Relaxed structures from a DFT study of these cases:
- octylphosphonic acid adsorbed on amorphous Si3N4 with 4.3 NH2 and 4.3 NH per nm²
- the reaction OctPO3H2 → C8H18O3P* + H* (by O-H scission, opening one of the surface's Si-N bonds; OctPO3H2 = octylphosphonic acid) on amorphous Si3N4 with 4.3 NH2 and 4.3 NH per nm²
- the reaction NH2* + OctPO3H2 → C8H18O3P* + NH3 (OctPO3H2 = octylphosphonic acid) on amorphous Si3N4 with 4.3 NH2 and 4.3 NH per nm²

They can include metastable forms and reference structures, such as a clean host or a free molecule. Learned potentials proposed many of the starting structures, and made any amorphous part.

A slab (C8H75N92O3PSi62), relaxed in r2SCAN+rVV10 with the first 78 atoms held:
241
Lattice="14.8504 0 0 -0.2059 15.6823 0 0 0 32.5" pbc="T T F"
H 13.02 4.703 6
H 5.492 12.544 6
H 11.577 2.737 6.169
H 2.224 5.796 6.18
H 4.048 10.578 6.169
H 9.546 13.637 6.18
H 4.895 0.087 6.398
H 6.408 2.757 6.418
H 12.217 7.928 6.398
H 13.73 10.598 6.418
H 0.223 4.558 6.589
H 7.545 12.399 6.589
H 4.157 3.87 6.727
H 11.479 11.711 6.727
H 0.017 7.137 6.786
H 7.34 14.978 6.786
Si 12.192 3.86 6.898
Si 4.664 11.701 6.898
H 9.923 7.277 7.009
H 2.395 15.118 7.009
H 13.265 0.943 7.178
H 5.736 8.784 7.178
N 12.342 7.451 7.282
N 4.814 15.292 7.282
H 1.965 1.413 7.474
N 8.97 2.868 7.483
N 0.587 4.529 7.536
Si 2.178 5.07 7.478
H 9.287 9.254 7.474
N 1.441 10.709 7.483
N 7.909 12.37 7.536
Si 9.501 12.911 7.478
N 3.631 4.099 7.553
H 8.647 6.42 7.608
H 5.314 6.986 7.606
N 10.953 11.94 7.553
H 1.118 14.262 7.608
H 12.636 14.827 7.606
Si 7.124 2.7 7.714
N 10.98 4.927 7.706
Si 14.446 10.541 7.714
N 3.452 12.768 7.706
N 5.484 6.014 7.828
N 12.807 13.855 7.828
Si 10.975 6.671 7.867
Si 13.918 7.426 7.882
Si 3.447 14.512 7.867
Si 6.389 15.267 7.882
N 8.33 5.551 8.019
N 0.802 13.392 8.019
N 13.073 3.293 8.276
N 5.545 11.134 8.276
N 2.119 1.667 8.433
Si 9.514 4.366 8.401
N 9.441 9.508 8.433
Si 1.986 12.207 8.401
N 6.909 1.189 8.522
Si 13.011 1.568 8.501
N 14.232 9.03 8.522
Si 5.483 9.41 8.501
Si 4.238 5.205 8.708
Si 11.56 13.046 8.708
Si 14.318 4.451 8.774
Si 6.811 5.541 8.783
N 2.79 6.118 8.84
Si 6.79 12.292 8.774
Si 14.133 13.382 8.783
N 10.112 13.959 8.84
Si 9.845 1.893 8.914
N 6.641 3.792 8.904
Si 2.317 9.734 8.914
N 13.964 11.633 8.904
N 11.346 1.037 8.985
N 3.818 8.878 8.985
N 14.023 6.166 9.137
N 6.495 14.007 9.137
N 10.729 7.092 9.543
N 3.201 14.934 9.543
Si 3.137 1.026 9.629
N 14.387 1.163 9.561
Si 0.96 2.19 9.617
Si 10.462 8.864 9.631
N 6.859 9.011 9.559
Si 8.28 10.035 9.608
N 9.861 3.392 9.79
Si 2.902 7.546 9.838
N 2.339 11.232 9.786
Si 10.223 15.387 9.833
N 9.026 0.709 9.89
N 1.501 8.545 9.88
N 4.622 1.684 10.003
Si 5.543 3.096 10.043
N 0.447 3.788 9.996
N 11.937 9.534 10.013
Si 12.873 10.937 10.042
N 7.771 11.636 9.995
Si 7.381 1.089 10.217
Si 14.71 8.928 10.217
N 4.682 4.538 10.345
N 6.43 6.387 10.319
N 11.997 12.372 10.343
N 13.734 14.222 10.32
N 2.145 1.861 10.809
Si 13.803 6.342 10.823
N 9.453 9.698 10.809
Si 6.251 14.187 10.814
Si 14.512 0.024 10.899
Si 6.989 7.877 10.897
N 6.796 2.49 11.095
Si 11.032 6.264 11.105
N 14.117 10.323 11.087
Si 3.475 14.092 11.104
N 13.686 7.95 11.245
N 6.353 0.114 11.256
N 12.512 5.323 11.271
N 4.97 13.163 11.261
Si 10.185 3.421 11.453
Si 5.724 5.373 11.513
N 3.52 7.369 11.459
Si 2.644 11.244 11.451
Si 13.043 13.201 11.521
N 10.83 15.209 11.455
Si 4.914 1.006 11.619
Si 0.705 4.337 11.621
N 0.397 5.972 11.593
N 8.43 7.325 11.629
Si 12.277 8.869 11.626
Si 8.019 12.185 11.615
N 7.704 13.825 11.596
N 0.893 15.135 11.622
N 11.707 2.662 11.843
N 9.955 5.102 11.762
N 4.18 10.505 11.845
N 2.416 12.922 11.773
N 11.091 7.681 12.145
N 3.538 15.504 12.145
N 2.309 4.324 12.242
Si 10.035 10.52 12.218
N 9.627 12.178 12.213
N 13.685 0.743 12.264
Si 11.937 0.945 12.276
Si 2.686 2.655 12.266
N 6.165 8.592 12.264
Si 4.406 8.788 12.282
Si 12.741 3.983 12.403
N 7.169 4.763 12.382
Si 8.524 5.794 12.433
Si 5.203 11.828 12.398
N 14.473 12.571 12.376
Si 0.972 13.606 12.441
N 9.083 2.654 12.517
Si 7.447 3.077 12.543
Si 3.103 5.921 12.543
H 0.532 6.463 12.47
N 1.55 10.431 12.477
Si 10.441 13.754 12.519
H 7.751 14.34 12.461
N 4.336 2.329 12.587
N 14.401 3.459 12.581
N 11.679 10.204 12.571
Si -0.084 10.881 12.566
N 6.874 11.31 12.579
Si 9.488 7.965 12.838
Si 2.133 0.104 12.85
N 4.755 5.66 12.899
N 12.074 13.509 12.91
Si 14.69 1.876 13.227
H 9.499 2.088 13.248
Si 7.157 9.727 13.221
N 1.615 1.693 13.318
N 8.975 9.569 13.336
H 1.985 9.978 13.274
H 4.798 2.599 13.45
H 11.899 10.371 13.548
H 5.087 5.183 13.724
H 12.326 12.928 13.705
N 2.142 6.476 13.841
N 11.323 0.892 13.907
N 9.011 6.657 13.884
N 3.823 8.755 13.919
N 9.532 14.239 13.941
N 1.452 14.473 13.886
N 6.743 2.521 14.033
N 12.318 4.579 13.96
N 4.813 12.443 13.954
H 11.414 5.014 14.073
N 14.245 10.296 14.076
H 3.902 12.856 14.096
H 8.63 13.793 14.054
H 9.477 15.238 14.119
H 6.823 1.535 14.249
H 2.177 7.423 14.184
H 11.621 0.063 14.414
H 11.697 1.682 14.425
H 1.608 5.833 14.4
H 4.069 7.911 14.425
H 14.481 9.364 14.38
H 4.232 9.529 14.434
H 9.572 6.28 14.634
H 13.473 10.686 14.599
H 1.976 14.096 14.662
N 14.037 1.808 14.829
H 7.033 3.05 14.846
H 12.559 4.006 14.756
N 6.541 9.665 14.831
H 5.102 11.897 14.753
H 9.326 10.179 14.919
O 11.712 11.382 15.143
H 13.907 0.861 15.166
H 6.388 8.727 15.179
H 10.007 13.491 15.389
H 14.622 2.291 15.502
H 7.115 10.161 15.504
O 9.376 10.605 15.839
P 10.618 11.529 16.144
H 3.766 10.926 16.289
O 10.105 13.008 16.275
H 1.192 10.917 16.477
H 13.529 10.868 16.742
H 5.069 13.024 16.842
H 2.504 12.954 17.04
H 6.005 11.578 17.22
C 3.846 11.295 17.318
H -0.051 12.891 17.369
C 1.307 11.23 17.523
C 5.104 12.137 17.479
C 2.576 12.058 17.672
C 11.085 11.139 17.83
C 13.635 11.14 17.795
H 11.201 10.054 17.906
H 12.365 12.881 17.86
H 3.915 10.402 17.951
C 0.049 11.971 17.96
H 1.407 10.31 18.112
C 12.373 11.861 18.256
H 13.736 10.2 18.351
H 10.237 11.417 18.46
H 5.212 12.479 18.511
H 2.654 12.426 18.702
H 0.155 12.287 19.006
H 12.386 11.959 19.346

A slab (C8H75N92O3PSi62), relaxed in r2SCAN+rVV10 with the first 78 atoms held:
241
Lattice="14.8504 0 0 -0.2059 15.6823 0 0 0 32.5" pbc="T T F"
H 13.02 4.703 6
H 5.492 12.544 6
H 11.577 2.737 6.169
H 2.224 5.796 6.18
H 4.048 10.578 6.169
H 9.546 13.637 6.18
H 4.895 0.087 6.398
H 6.408 2.757 6.418
H 12.217 7.928 6.398
H 13.73 10.598 6.418
H 0.223 4.558 6.589
H 7.545 12.399 6.589
H 4.157 3.87 6.727
H 11.479 11.711 6.727
H 0.017 7.137 6.786
H 7.34 14.978 6.786
Si 12.192 3.86 6.898
Si 4.664 11.701 6.898
H 9.923 7.277 7.009
H 2.395 15.118 7.009
H 13.265 0.943 7.178
H 5.736 8.784 7.178
N 12.342 7.451 7.282
N 4.814 15.292 7.282
H 1.965 1.413 7.474
N 8.97 2.868 7.483
N 0.587 4.529 7.536
Si 2.178 5.07 7.478
H 9.287 9.254 7.474
N 1.441 10.709 7.483
N 7.909 12.37 7.536
Si 9.501 12.911 7.478
N 3.631 4.099 7.553
H 8.647 6.42 7.608
H 5.314 6.986 7.606
N 10.953 11.94 7.553
H 1.118 14.262 7.608
H 12.636 14.827 7.606
Si 7.124 2.7 7.714
N 10.98 4.927 7.706
Si 14.446 10.541 7.714
N 3.452 12.768 7.706
N 5.484 6.014 7.828
N 12.807 13.855 7.828
Si 10.975 6.671 7.867
Si 13.918 7.426 7.882
Si 3.447 14.512 7.867
Si 6.389 15.267 7.882
N 8.33 5.551 8.019
N 0.802 13.392 8.019
N 13.073 3.293 8.276
N 5.545 11.134 8.276
N 2.119 1.667 8.433
Si 9.514 4.366 8.401
N 9.441 9.508 8.433
Si 1.986 12.207 8.401
N 6.909 1.189 8.522
Si 13.011 1.568 8.501
N 14.232 9.03 8.522
Si 5.483 9.41 8.501
Si 4.238 5.205 8.708
Si 11.56 13.046 8.708
Si 14.318 4.451 8.774
Si 6.811 5.541 8.783
N 2.79 6.118 8.84
Si 6.79 12.292 8.774
Si 14.133 13.382 8.783
N 10.112 13.959 8.84
Si 9.845 1.893 8.914
N 6.641 3.792 8.904
Si 2.317 9.734 8.914
N 13.964 11.633 8.904
N 11.346 1.037 8.985
N 3.818 8.878 8.985
N 14.023 6.166 9.137
N 6.495 14.007 9.137
N 10.729 7.092 9.543
N 3.201 14.934 9.543
Si 3.138 1.026 9.629
N 14.387 1.173 9.562
Si 0.964 2.196 9.616
Si 10.455 8.867 9.636
N 6.858 9.003 9.558
Si 8.276 10.031 9.611
N 9.869 3.39 9.789
Si 2.903 7.544 9.843
N 2.332 11.232 9.788
Si 10.223 15.388 9.835
N 9.027 0.71 9.89
N 1.499 8.549 9.888
N 4.623 1.681 10.002
Si 5.543 3.094 10.041
N 0.452 3.796 9.994
N 11.925 9.548 10.045
Si 12.875 10.939 10.042
N 7.769 11.629 9.994
Si 7.38 1.083 10.217
Si 14.706 8.927 10.217
N 4.678 4.532 10.342
N 6.424 6.379 10.317
N 12.002 12.374 10.347
N 13.738 14.232 10.313
N 2.146 1.864 10.808
Si 13.805 6.35 10.822
N 9.454 9.699 10.808
Si 6.266 14.183 10.823
Si 14.517 0.034 10.896
Si 6.979 7.869 10.9
N 6.794 2.483 11.093
Si 11.015 6.261 11.099
N 14.122 10.329 11.09
Si 3.489 14.096 11.103
N 13.671 7.957 11.238
N 6.357 0.111 11.257
N 12.511 5.336 11.281
N 4.978 13.165 11.271
Si 10.177 3.413 11.454
Si 5.72 5.363 11.512
N 3.515 7.371 11.462
Si 2.657 11.253 11.453
Si 13.045 13.212 11.508
N 10.838 15.211 11.454
Si 4.921 1.008 11.619
Si 0.718 4.353 11.613
N 0.396 5.987 11.6
N 8.42 7.304 11.625
Si 12.248 8.844 11.636
Si 8.025 12.176 11.617
N 7.714 13.812 11.591
N 0.897 15.144 11.614
N 9.952 5.093 11.759
N 4.188 10.507 11.827
N 2.421 12.931 11.763
N 11.705 2.659 11.857
N 11.063 7.667 12.138
N 3.541 15.509 12.144
N 2.316 4.328 12.229
Si 10.011 10.497 12.249
N 9.637 12.163 12.224
N 13.695 0.752 12.267
Si 11.942 0.93 12.284
Si 2.689 2.664 12.263
N 6.157 8.587 12.262
Si 4.402 8.787 12.282
Si 12.746 3.971 12.359
N 7.164 4.746 12.381
Si 8.514 5.777 12.431
Si 5.212 11.821 12.4
N 14.479 12.588 12.369
Si 0.985 13.62 12.428
N 9.084 2.645 12.52
Si 7.443 3.062 12.546
H 0.512 6.461 12.491
N 1.562 10.479 12.518
Si -0.07 10.904 12.538
Si 10.425 13.76 12.531
H 7.841 14.298 12.471
N 4.336 2.33 12.587
N 14.4 3.475 12.56
Si 3.104 5.931 12.565
N 6.879 11.3 12.583
N 11.674 10.168 12.651
Si 2.136 0.115 12.842
Si 9.46 7.951 12.845
N 4.758 5.657 12.893
N 12.077 13.517 12.893
Si 14.693 1.899 13.22
H 9.502 2.067 13.24
Si 7.163 9.713 13.228
H 1.991 9.871 13.213
N 1.61 1.7 13.314
N 8.952 9.542 13.319
H 4.795 2.597 13.451
H 11.764 10.002 13.649
H 5.102 5.234 13.742
H 12.404 13.041 13.721
N 9.467 14.3 13.836
N 11.347 0.887 13.919
H 11.469 5.189 13.904
N 2.173 6.421 13.895
N 8.998 6.633 13.884
N 3.759 8.795 13.885
N 1.455 14.482 13.88
N 6.747 2.492 14.032
N 12.286 4.587 13.955
N 4.802 12.414 13.964
N 14.195 10.268 14.065
H 3.88 12.805 14.091
H 1.998 7.355 14.232
H 13.498 8.803 14.233
H 9.452 15.252 14.166
H 6.854 1.509 14.252
H 1.558 5.761 14.345
H 11.533 0 14.377
H 3.819 7.944 14.43
H 4.148 9.553 14.435
H 8.891 13.659 14.354
H 11.869 1.577 14.455
O 13.124 7.89 14.502
H 12.103 3.851 14.631
H 13.605 10.908 14.582
H 2 14.107 14.641
H 13.477 5.353 14.687
H 9.541 6.265 14.65
H 0.093 9.962 14.688
H 5.067 11.833 14.749
N 14.002 1.918 14.811
H 6.997 3.036 14.847
N 6.519 9.616 14.825
H 6.261 8.678 15.104
O 14.257 5.777 15.231
H 14.022 1.019 15.279
H 7.619 12.398 15.329
H 14.468 2.59 15.411
H 7.126 10.005 15.535
P 14.061 7.283 15.626
H 9.414 10.662 15.634
O 0.475 8.038 15.784
H 11.284 8.942 15.834
H 6.265 14.284 16.14
H 7.96 14.783 16.194
C 7.659 12.642 16.399
H 9.78 13.001 16.482
C 7.228 14.087 16.614
C 9.465 10.883 16.707
H 11.591 11.221 16.772
C 11.257 9.097 16.918
H 6.926 11.975 16.871
C 9.048 12.329 16.948
H 12.215 6.621 17.002
C 13.069 7.295 17.133
H 8.739 10.213 17.189
C 10.857 10.537 17.22
H 10.479 8.421 17.296
H 13.366 9.433 17.258
C 12.597 8.702 17.533
H 7.14 14.315 17.679
H 13.704 6.856 17.907
H 9.073 12.55 18.022
H 10.907 10.714 18.302
H 12.51 8.758 18.623

A slab (C8H75N92O3PSi62), relaxed in r2SCAN+rVV10 with the first 78 atoms held:
241
Lattice="14.8504 0 0 -0.2059 15.6823 0 0 0 32.5" pbc="T T F"
H 13.02 4.703 6
H 5.492 12.544 6
H 11.577 2.737 6.169
H 2.224 5.796 6.18
H 4.048 10.578 6.169
H 9.546 13.637 6.18
H 4.895 0.087 6.398
H 6.408 2.757 6.418
H 12.217 7.928 6.398
H 13.73 10.598 6.418
H 0.223 4.558 6.589
H 7.545 12.399 6.589
H 4.157 3.87 6.727
H 11.479 11.711 6.727
H 0.017 7.137 6.786
H 7.34 14.978 6.786
Si 12.192 3.86 6.898
Si 4.664 11.701 6.898
H 9.923 7.277 7.009
H 2.395 15.118 7.009
H 13.265 0.943 7.178
H 5.736 8.784 7.178
N 12.342 7.451 7.282
N 4.814 15.292 7.282
H 1.965 1.413 7.474
N 8.97 2.868 7.483
N 0.587 4.529 7.536
Si 2.178 5.07 7.478
H 9.287 9.254 7.474
N 1.441 10.709 7.483
N 7.909 12.37 7.536
Si 9.501 12.911 7.478
N 3.631 4.099 7.553
H 8.647 6.42 7.608
H 5.314 6.986 7.606
N 10.953 11.94 7.553
H 1.118 14.262 7.608
H 12.636 14.827 7.606
Si 7.124 2.7 7.714
N 10.98 4.927 7.706
Si 14.446 10.541 7.714
N 3.452 12.768 7.706
N 5.484 6.014 7.828
N 12.807 13.855 7.828
Si 10.975 6.671 7.867
Si 13.918 7.426 7.882
Si 3.447 14.512 7.867
Si 6.389 15.267 7.882
N 8.33 5.551 8.019
N 0.802 13.392 8.019
N 13.073 3.293 8.276
N 5.545 11.134 8.276
N 2.119 1.667 8.433
Si 9.514 4.366 8.401
N 9.441 9.508 8.433
Si 1.986 12.207 8.401
N 6.909 1.189 8.522
Si 13.011 1.568 8.501
N 14.232 9.03 8.522
Si 5.483 9.41 8.501
Si 4.238 5.205 8.708
Si 11.56 13.046 8.708
Si 14.318 4.451 8.774
Si 6.811 5.541 8.783
N 2.79 6.118 8.84
Si 6.79 12.292 8.774
Si 14.133 13.382 8.783
N 10.112 13.959 8.84
Si 9.845 1.893 8.914
N 6.641 3.792 8.904
Si 2.317 9.734 8.914
N 13.964 11.633 8.904
N 11.346 1.037 8.985
N 3.818 8.878 8.985
N 14.023 6.166 9.137
N 6.495 14.007 9.137
N 10.729 7.092 9.543
N 3.201 14.934 9.543
Si 3.13 1.019 9.637
N 14.382 1.169 9.563
Si 0.958 2.191 9.611
Si 10.46 8.868 9.63
N 6.86 9.009 9.562
Si 8.284 10.034 9.618
N 9.854 3.391 9.791
Si 2.904 7.546 9.842
N 2.318 11.235 9.784
Si 10.217 15.385 9.841
N 9.022 0.719 9.9
N 1.5 8.549 9.891
N 4.608 1.693 9.992
Si 5.523 3.095 10.01
N 0.447 3.794 9.996
N 11.945 9.523 9.997
Si 12.863 10.936 10.038
N 7.766 11.632 10
Si 7.364 1.073 10.22
Si 14.705 8.928 10.216
N 4.677 4.538 10.342
N 6.43 6.388 10.305
N 12 12.376 10.342
N 13.742 14.226 10.315
N 2.126 1.853 10.809
Si 13.81 6.345 10.819
N 9.469 9.704 10.809
Si 6.271 14.171 10.823
Si 14.516 0.027 10.899
Si 6.985 7.874 10.901
N 6.686 2.449 11.144
Si 11.029 6.265 11.096
N 14.103 10.319 11.099
Si 3.507 14.128 11.116
N 6.348 0.093 11.232
N 13.682 7.95 11.246
N 12.518 5.323 11.258
N 4.983 13.169 11.291
Si 2.654 11.27 11.439
Si 10.171 3.42 11.455
Si 5.761 5.349 11.491
N 3.516 7.366 11.464
Si 13.048 13.205 11.511
N 10.826 15.204 11.46
Si 4.976 1.076 11.632
Si 0.708 4.338 11.618
N 0.397 5.977 11.619
N 8.427 7.309 11.627
Si 12.258 8.857 11.616
Si 8.019 12.166 11.632
N 7.713 13.805 11.604
N 0.897 15.144 11.628
N 11.697 2.653 11.838
N 9.973 5.096 11.761
N 4.182 10.5 11.772
N 2.441 12.949 11.763
N 11.082 7.67 12.14
N 3.556 15.564 12.145
N 2.309 4.308 12.233
N 9.627 12.16 12.24
N 13.678 0.741 12.263
Si 11.927 0.926 12.277
Si 2.658 2.63 12.273
Si 12.739 3.96 12.343
N 7.202 4.732 12.322
N 6.144 8.576 12.265
Si 4.4 8.802 12.264
Si 10.016 10.497 12.265
Si 8.535 5.779 12.428
Si 5.2 11.788 12.389
N 14.49 12.59 12.371
Si 0.996 13.616 12.43
N 9.081 2.672 12.536
Si 3.121 5.898 12.528
H 0.422 6.434 12.524
N 1.559 10.506 12.507
Si -0.082 10.904 12.546
Si 10.421 13.749 12.546
H 7.828 14.302 12.479
Si 7.435 3.042 12.568
N 14.394 3.462 12.573
N 11.664 10.173 12.587
N 6.865 11.282 12.591
N 4.302 2.317 12.692
H 4.747 3.22 12.834
Si 2.143 0.106 12.855
N 4.757 5.495 12.861
Si 9.473 7.952 12.853
N 12.075 13.495 12.892
H 9.463 1.944 13.133
Si 14.672 1.872 13.226
H 1.983 9.929 13.225
N 1.587 1.684 13.318
N 8.954 9.539 13.325
Si 7.175 9.691 13.256
H 12.142 10.465 13.434
H 12.414 13.041 13.728
H 5.179 5.571 13.773
N 11.295 0.909 13.894
N 12.31 4.611 13.92
N 2.278 6.467 13.905
N 9.014 6.626 13.88
N 3.777 8.877 13.88
N 9.485 14.273 13.878
N 1.478 14.468 13.887
N 6.859 2.314 14.003
H 11.364 4.972 13.989
H 2.046 7.446 13.986
N 14.067 10.326 14.021
N 4.667 12.164 13.987
H 3.939 12.858 14.081
H 5.886 2.225 14.249
H 14.079 9.327 14.2
H 9.387 15.231 14.168
H 13.188 5.817 14.257
H 1.561 5.878 14.3
H 4.027 9.746 14.347
H 11.469 0.051 14.405
H 11.707 1.662 14.434
H 8.881 13.624 14.355
H 3.857 8.09 14.508
O 13.799 6.619 14.605
H 2.035 14.088 14.639
H 12.476 3.988 14.706
H 9.543 6.266 14.661
H 5.389 12.31 14.677
N 13.996 1.839 14.818
H 7.448 2.371 14.82
N 6.659 9.532 14.88
H 14.413 10.785 14.855
H 5.49 15.077 14.885
H 5.974 8.826 15.095
H 13.846 0.904 15.177
H 3.952 1.155 15.232
H 14.558 2.342 15.495
H 2.149 2.827 15.523
H 0.475 4.596 15.538
H 7.405 9.515 15.559
C 5.501 14.921 15.968
P 13.605 6.775 16.158
H 4.756 14.154 16.2
H 6.481 14.523 16.243
C 4.026 1.092 16.325
O 13.628 8.365 16.414
H 6.163 1.277 16.492
H 4.457 3.19 16.507
H 2.749 5.045 16.512
H 1.109 6.912 16.467
H 12.728 8.7 16.497
H 3.245 0.387 16.639
C 2.322 2.941 16.599
C 0.618 4.802 16.608
C 5.39 0.531 16.707
O 12.407 6.105 16.694
C 3.735 2.468 16.913
C 0.321 6.276 16.885
C 2.029 4.379 17.003
H 1.605 2.268 17.091
H 14.73 4.186 17.133
H 5.427 0.365 17.79
H 3.895 2.454 17.998
H 0.279 6.474 17.959
H 2.167 4.511 18.083

A slab (C8H75N92O3PSi62), relaxed in r2SCAN+rVV10 with the first 78 atoms held:
241
Lattice="14.8504 0 0 -0.2059 15.6823 0 0 0 32.5" pbc="T T F"
H 13.02 4.703 6
H 5.492 12.544 6
H 11.577 2.737 6.169
H 2.224 5.796 6.18
H 4.048 10.578 6.169
H 9.546 13.637 6.18
H 4.895 0.087 6.398
H 6.408 2.757 6.418
H 12.217 7.928 6.398
H 13.73 10.598 6.418
H 0.223 4.558 6.589
H 7.545 12.399 6.589
H 4.157 3.87 6.727
H 11.479 11.711 6.727
H 0.017 7.137 6.786
H 7.34 14.978 6.786
Si 12.192 3.86 6.898
Si 4.664 11.701 6.898
H 9.923 7.277 7.009
H 2.395 15.118 7.009
H 13.265 0.943 7.178
H 5.736 8.784 7.178
N 12.342 7.451 7.282
N 4.814 15.292 7.282
H 1.965 1.413 7.474
N 8.97 2.868 7.483
N 0.587 4.529 7.536
Si 2.178 5.07 7.478
H 9.287 9.254 7.474
N 1.441 10.709 7.483
N 7.909 12.37 7.536
Si 9.501 12.911 7.478
N 3.631 4.099 7.553
H 8.647 6.42 7.608
H 5.314 6.986 7.606
N 10.953 11.94 7.553
H 1.118 14.262 7.608
H 12.636 14.827 7.606
Si 7.124 2.7 7.714
N 10.98 4.927 7.706
Si 14.446 10.541 7.714
N 3.452 12.768 7.706
N 5.484 6.014 7.828
N 12.807 13.855 7.828
Si 10.975 6.671 7.867
Si 13.918 7.426 7.882
Si 3.447 14.512 7.867
Si 6.389 15.267 7.882
N 8.33 5.551 8.019
N 0.802 13.392 8.019
N 13.073 3.293 8.276
N 5.545 11.134 8.276
N 2.119 1.667 8.433
Si 9.514 4.366 8.401
N 9.441 9.508 8.433
Si 1.986 12.207 8.401
N 6.909 1.189 8.522
Si 13.011 1.568 8.501
N 14.232 9.03 8.522
Si 5.483 9.41 8.501
Si 4.238 5.205 8.708
Si 11.56 13.046 8.708
Si 14.318 4.451 8.774
Si 6.811 5.541 8.783
N 2.79 6.118 8.84
Si 6.79 12.292 8.774
Si 14.133 13.382 8.783
N 10.112 13.959 8.84
Si 9.845 1.893 8.914
N 6.641 3.792 8.904
Si 2.317 9.734 8.914
N 13.964 11.633 8.904
N 11.346 1.037 8.985
N 3.818 8.878 8.985
N 14.023 6.166 9.137
N 6.495 14.007 9.137
N 10.729 7.092 9.543
N 3.201 14.934 9.543
Si 3.138 1.026 9.629
N 14.386 1.172 9.562
Si 0.964 2.195 9.616
Si 10.454 8.867 9.637
N 6.857 9.005 9.56
Si 8.276 10.031 9.612
N 9.868 3.39 9.789
Si 2.904 7.545 9.843
N 2.335 11.232 9.787
Si 10.222 15.387 9.837
N 9.027 0.71 9.891
N 1.499 8.548 9.887
N 4.623 1.681 10.002
Si 5.542 3.094 10.04
N 0.454 3.796 9.992
N 11.924 9.548 10.048
Si 12.875 10.939 10.04
N 7.771 11.63 9.992
Si 7.379 1.084 10.217
Si 14.706 8.925 10.215
N 4.679 4.533 10.342
N 6.424 6.381 10.318
N 12.002 12.373 10.349
N 13.736 14.231 10.314
N 2.146 1.863 10.809
Si 13.805 6.349 10.823
N 9.452 9.697 10.811
Si 6.268 14.184 10.823
Si 14.515 0.033 10.897
Si 6.981 7.871 10.902
N 6.793 2.484 11.093
Si 11.016 6.261 11.099
N 14.123 10.327 11.083
Si 3.49 14.097 11.102
N 13.671 7.956 11.238
N 6.357 0.111 11.258
N 12.511 5.334 11.28
N 4.98 13.166 11.27
Si 10.176 3.413 11.454
Si 5.719 5.365 11.512
N 3.517 7.372 11.462
Si 2.663 11.254 11.451
Si 13.045 13.211 11.511
N 10.834 15.208 11.457
Si 4.92 1.008 11.619
Si 0.718 4.352 11.612
N 0.397 5.986 11.599
N 8.421 7.305 11.626
Si 12.248 8.843 11.637
Si 8.03 12.177 11.613
N 7.718 13.813 11.588
N 0.896 15.143 11.614
N 9.951 5.092 11.757
N 4.192 10.506 11.826
N 2.422 12.931 11.762
N 11.704 2.656 11.853
N 11.066 7.665 12.141
N 3.54 15.508 12.144
N 2.315 4.328 12.23
N 9.641 12.162 12.22
N 13.693 0.749 12.269
Si 11.94 0.928 12.282
Si 2.687 2.663 12.265
N 6.161 8.588 12.269
Si 4.406 8.788 12.283
Si 10.014 10.495 12.253
Si 12.744 3.967 12.356
N 7.164 4.747 12.38
Si 8.514 5.778 12.43
Si 5.216 11.822 12.399
N 14.482 12.582 12.366
Si 0.985 13.618 12.427
N 9.083 2.647 12.521
Si 7.443 3.064 12.545
H 0.515 6.459 12.489
N 1.568 10.48 12.515
Si -0.065 10.898 12.528
Si 10.426 13.756 12.537
H 7.845 14.298 12.469
N 4.334 2.328 12.588
N 14.398 3.473 12.556
Si 3.103 5.93 12.565
N 6.883 11.301 12.578
N 11.677 10.161 12.662
Si 2.134 0.113 12.842
Si 9.461 7.95 12.849
N 4.758 5.657 12.894
N 12.079 13.516 12.897
Si 14.69 1.898 13.221
H 9.499 2.061 13.236
Si 7.168 9.719 13.23
H 1.992 9.86 13.202
N 1.608 1.698 13.314
N 8.957 9.542 13.328
H 4.798 2.604 13.447
H 5.102 5.23 13.741
H 11.745 9.963 13.657
H 12.406 13.046 13.729
N 9.462 14.285 13.847
N 11.342 0.884 13.916
H 11.49 5.218 13.893
N 2.166 6.425 13.889
N 8.999 6.63 13.884
N 3.762 8.793 13.888
N 1.454 14.479 13.879
N 6.743 2.495 14.03
N 12.279 4.581 13.95
N 14.203 10.231 14.039
N 4.803 12.418 13.958
H 3.89 12.833 14.076
H 6.835 1.509 14.241
H 2.02 7.358 14.24
H 9.449 15.232 14.19
H 13.553 8.705 14.254
H 11.54 0 14.374
H 11.866 1.575 14.449
H 1.557 5.767 14.352
H 3.844 7.944 14.433
H 4.142 9.557 14.435
H 8.888 13.635 14.357
O 13.162 7.816 14.548
H 13.541 10.827 14.52
H 12.056 3.849 14.617
H 9.546 6.256 14.646
H 2 14.104 14.64
H 13.496 5.292 14.692
H 0.105 10.013 14.691
H 5.05 11.837 14.748
N 13.994 1.925 14.808
H 7.009 3.028 14.848
N 6.521 9.647 14.83
H 6.278 8.713 15.135
O 14.279 5.693 15.25
H 14.009 1.032 15.288
H 14.446 2.608 15.408
H 7.127 10.06 15.527
P 14.068 7.187 15.69
O 0.473 7.937 15.918
H 12.742 14.633 16.048
H 11.002 14.522 16.236
H 13.193 9.755 16.314
H 12.997 12.161 16.268
H 11.25 11.997 16.39
H 11.505 9.397 16.616
H 12.012 6.785 16.809
C 11.937 14.646 16.795
H 11.979 1.135 16.855
C 12.165 12.123 16.985
C 12.461 9.613 17.111
C 13.001 7.11 17.152
C 12.136 0.295 17.533
C 12.112 13.452 17.725
H 13.396 6.313 17.788
C 12.908 8.418 17.943
C 12.36 10.915 17.894
H 13.082 0.46 18.054
H 11.34 0.32 18.282
H 13.033 13.576 18.308
H 13.893 8.638 18.364
H 13.277 11.055 18.479
H 11.292 13.435 18.452
H 11.539 10.859 18.619
H 12.225 8.277 18.788
